Relaxed point defects in CuPN2 (I-42d)

Each is one defect in a periodic cell, named by the atoms that it adds and removes. Nearby atoms may have rearranged, and its site needn't be the most stable one. Unless it was free, the lattice is the bulk crystal's, which may come from another functional.

P in place of one Cu atom (Cu23N48P25, charge +1, atomic moments summing to 0.7 μB), loosely relaxed in r2SCAN:
96
Lattice="4.4608 -4.4608 7.6918 -4.4608 4.4608 7.6918 -4.4608 -8.9215 0" pbc="T T T"
Cu -4.468 -6.712 1.911
P -2.243 -4.469 1.937
Cu -0.013 -2.231 1.873
N -3.357 -9.652 2.845
N -3.357 -5.224 2.891
N -1.124 -3.736 2.892
N -1.134 0.709 2.879
P -0.005 -4.473 3.843
Cu -2.239 -2.235 3.846
P -0.007 -0.008 3.835
Cu -2.226 -6.694 3.851
P -4.465 -4.481 3.865
Cu 2.225 -2.227 3.851
Cu -2.218 2.204 3.865
N -3.724 -7.814 4.784
N -5.205 -5.585 4.835
N -0.737 -5.581 4.809
N -3.72 -3.359 4.807
N 0.75 -3.359 4.809
N -0.723 -1.13 4.793
P -4.447 -2.23 5.744
Cu -2.224 -0.003 5.744
Cu -2.239 -8.915 5.77
P -4.451 -6.713 5.773
P -0.007 -6.697 5.766
Cu -2.225 -4.471 5.769
Cu 2.238 -4.448 5.794
P 0.001 -2.24 5.758
Cu -6.805 -4.466 5.877
N -1.118 -7.441 6.726
N -3.337 -5.971 6.727
N 1.11 -5.977 6.73
N -5.573 -2.96 6.706
N -1.11 -2.963 6.722
N -3.344 -1.494 6.716
N 1.129 -1.505 6.719
N -3.262 2.822 6.667
N -1.051 -11.816 6.764
N -5.521 -7.484 6.753
P 0.094 -12.974 7.636
P -6.628 -2.153 7.648
Cu -0.028 -8.933 7.698
P -2.227 -6.701 7.693
P 2.198 -6.731 7.708
Cu -4.457 -4.475 7.681
Cu -0.008 -4.469 7.671
P -2.23 -2.231 7.679
P 2.193 -2.202 7.736
Cu -4.444 0.005 7.685
Cu 0.023 -0.028 7.716
P -2.204 2.167 7.683
N 1.456 -7.872 8.637
N -5.966 -5.576 8.621
N -1.493 -5.579 8.644
N 1.509 -3.376 8.636
N -7.398 -3.278 8.639
N -2.969 -3.35 8.63
N -1.502 -10.038 8.685
N -2.959 -7.81 8.669
N 2.857 -5.692 8.74
N -5.93 -1.099 8.661
N -1.494 -1.13 8.656
N -2.953 1.099 8.674
P -2.237 -8.915 9.644
Cu -4.466 -6.7 9.623
Cu -0.01 -6.713 9.616
P -6.669 -4.487 9.617
P -2.234 -4.46 9.591
P 2.206 -4.509 9.623
Cu -4.445 -2.227 9.589
Cu 0.01 -2.238 9.622
P -2.228 -0.024 9.626
N -3.346 -9.668 10.596
N -1.116 -8.201 10.601
N -3.355 -5.187 10.551
N 1.079 -5.21 10.581
N -5.582 -3.714 10.552
N -1.133 -3.724 10.564
N -3.348 -0.752 10.584
N -1.119 0.719 10.587
Cu -2.224 -6.675 11.507
P -0.027 -4.469 11.524
P -4.454 -4.437 11.507
Cu -2.211 -2.23 11.547
P -0.001 -0.005 11.544
N -3.715 -7.77 12.456
N -0.748 -5.587 12.488
N -5.201 -5.55 12.471
N 0.712 -3.364 12.474
N -3.732 -3.341 12.484
N -0.716 -1.097 12.549
P -4.402 -6.62 13.394
Cu -2.214 -4.423 13.425
P 0.004 -2.27 13.467
N -3.314 -5.908 14.396
N -1.122 -2.978 14.434

One Cu vacancy (Cu45N92P46, charge -1), relaxed in r2SCAN:
183
Lattice="4.4608 -8.9215 -7.6918 -8.9215 -4.4608 -7.6918 -2.2304 6.6911 -11.5378" pbc="T T T"
N -5.58 -7.427 -24.057
P -6.69 -6.693 -23.099
Cu -4.456 -4.47 -23.09
N -5.957 -5.582 -22.123
N -7.418 -3.351 -22.123
N -2.962 -3.346 -22.114
Cu -4.459 -6.695 -21.158
P -6.688 -4.468 -21.163
P -2.224 -4.461 -21.152
Cu -8.917 -2.23 -21.168
Cu -4.457 -2.234 -21.149
N -5.574 -8.189 -20.192
N -3.344 -5.197 -20.192
N -5.574 -3.735 -20.197
N -1.116 -3.727 -20.193
N -7.79 -0.745 -20.183
N -10.017 0.717 -20.201
P -4.46 -8.928 -19.227
Cu -6.695 -6.687 -19.235
Cu -2.224 -6.697 -19.225
P -4.458 -4.464 -19.233
P 0.01 -4.446 -19.22
Cu -6.68 -2.24 -19.237
Cu -2.222 -2.228 -19.232
P -8.932 0.007 -19.242
N -5.187 -10.04 -18.27
N -3.727 -7.806 -18.27
N -5.193 -5.578 -18.271
N -0.742 -5.586 -18.277
N -8.184 -3.35 -18.267
N 0.717 -3.361 -18.259
N -3.73 -3.345 -18.271
N -9.653 -1.121 -18.274
N -5.192 -1.115 -18.266
N -0.735 -1.111 -18.267
N -8.189 1.112 -18.272
P -4.473 -11.167 -17.281
Cu -2.232 -8.928 -17.3
P -4.459 -6.694 -17.308
Cu -6.684 -4.469 -17.302
Cu -2.229 -4.446 -17.303
P -8.921 -2.227 -17.313
P -4.46 -2.23 -17.307
P 0.014 -2.241 -17.331
Cu -6.699 0.005 -17.322
Cu -2.227 0 -17.298
P -8.937 2.241 -17.335
N 1.116 -1.495 -16.359
N -3.343 -10.42 -16.345
N -5.575 -7.424 -16.345
N -1.119 -7.422 -16.346
N -3.345 -5.958 -16.347
N -5.575 -2.965 -16.345
N -1.114 -2.957 -16.344
N -7.805 -1.498 -16.347
N -3.349 -1.498 -16.342
N -5.574 1.497 -16.343
N -1.119 1.503 -16.344
N -7.808 2.954 -16.349
Cu -4.455 -8.93 -15.381
P -6.69 -6.691 -15.382
P -2.231 -6.691 -15.383
Cu -4.453 -4.46 -15.386
Cu -0.006 -4.461 -15.381
P -6.693 -2.231 -15.386
P -2.224 -2.228 -15.387
Cu -8.927 0.012 -15.399
Cu -4.46 0.002 -15.385
Cu -0.001 -0.001 -15.398
P -6.697 2.231 -15.389
P -2.231 2.238 -15.379
N -2.949 -12.25 -14.415
N -5.961 -10.034 -14.423
N -1.488 -10.024 -14.435
N -2.963 -7.803 -14.42
N -5.957 -5.575 -14.42
N -1.501 -5.574 -14.42
N -7.423 -3.348 -14.423
N -2.963 -3.34 -14.42
N 1.5 -3.347 -14.432
N -5.958 -1.118 -14.424
N -1.497 -1.112 -14.42
N -7.423 1.111 -14.425
N -2.965 1.116 -14.422
N -5.959 3.343 -14.425
N -1.504 3.346 -14.418
Cu -4.447 -11.171 -13.5
P -2.223 -8.924 -13.466
Cu -4.459 -6.693 -13.461
Cu -0.001 -6.686 -13.463
P -6.693 -4.462 -13.455
P -2.232 -4.458 -13.46
P 2.232 -4.457 -13.466
Cu -8.922 -2.238 -13.463
Cu -4.46 -2.223 -13.452
Cu 0.002 -2.239 -13.468
P -6.692 -0.002 -13.462
P -2.23 0.004 -13.46
Cu -4.462 2.242 -13.449
P -2.218 4.477 -13.435
N -3.34 -9.656 -12.507
N -5.574 -8.191 -12.5
N -1.111 -8.186 -12.5
N -7.806 -5.191 -12.491
N -3.345 -5.193 -12.498
N 1.115 -5.19 -12.502
N -5.574 -3.731 -12.498
N -1.116 -3.726 -12.498
N -7.806 -0.734 -12.503
N -3.343 -0.731 -12.496
N 1.113 -0.734 -12.507
N -5.574 0.728 -12.502
N -1.114 0.736 -12.5
N -3.347 3.731 -12.498
P -4.453 -8.926 -11.546
P 0.001 -8.917 -11.532
Cu -6.697 -6.698 -11.526
Cu -2.227 -6.695 -11.543
Cu 2.228 -6.688 -11.526
P -4.462 -4.466 -11.532
P 0.001 -4.459 -11.538
Cu -6.696 -2.234 -11.539
Cu -2.233 -2.233 -11.53
P -4.462 -0.002 -11.535
P 0.002 0.001 -11.541
Cu -2.24 2.237 -11.538
N -3.721 -7.812 -10.58
N 0.731 -7.801 -10.572
N -5.19 -5.584 -10.575
N -0.735 -5.571 -10.578
N -8.186 -3.346 -10.563
N -3.731 -3.346 -10.574
N 0.733 -3.344 -10.575
N -5.196 -1.117 -10.577
N -0.732 -1.114 -10.578
N -3.732 1.114 -10.575
Cu -2.247 4.473 -9.655
Cu 2.245 -8.902 -9.582
P -4.459 -6.7 -9.614
P 0.001 -6.685 -9.61
Cu -6.707 -4.484 -9.587
Cu -2.237 -4.46 -9.614
Cu 2.24 -4.47 -9.624
P -4.468 -2.232 -9.61
P -0.001 -2.228 -9.614
Cu -2.236 0.005 -9.62
P -4.466 2.235 -9.618
N -1.117 -7.423 -8.653
N 3.327 -7.408 -8.662
N -3.34 -5.961 -8.657
N -5.576 -2.966 -8.654
N -1.117 -2.96 -8.653
N -3.345 -1.496 -8.655
N 1.114 -1.496 -8.651
N -1.116 1.499 -8.656
N -3.349 2.964 -8.655
N 1.1 -5.948 -8.642
P -2.229 -6.69 -7.691
P 2.242 -6.7 -7.701
Cu -4.461 -4.47 -7.693
Cu -0.005 -4.451 -7.691
P -6.7 -2.244 -7.683
P -2.233 -2.228 -7.69
Cu -4.462 0.004 -7.702
Cu -0.006 0.002 -7.681
P -2.233 2.233 -7.696
N -1.498 -5.575 -6.728
N -2.965 -3.344 -6.73
N 1.497 -3.342 -6.729
N -1.5 -1.114 -6.726
N -2.963 1.117 -6.73
N -1.496 3.345 -6.733
P -2.231 -4.459 -5.767
P 2.231 -4.464 -5.77
Cu -4.47 -2.234 -5.759
Cu 0.003 -2.222 -5.763
P -2.229 0.005 -5.762
N -1.118 -3.724 -4.807
N -3.345 -0.729 -4.804
N -1.114 0.734 -4.8
Cu -2.223 -2.219 -3.834
P 0.001 0.002 -3.825
N -0.733 -1.111 -2.869
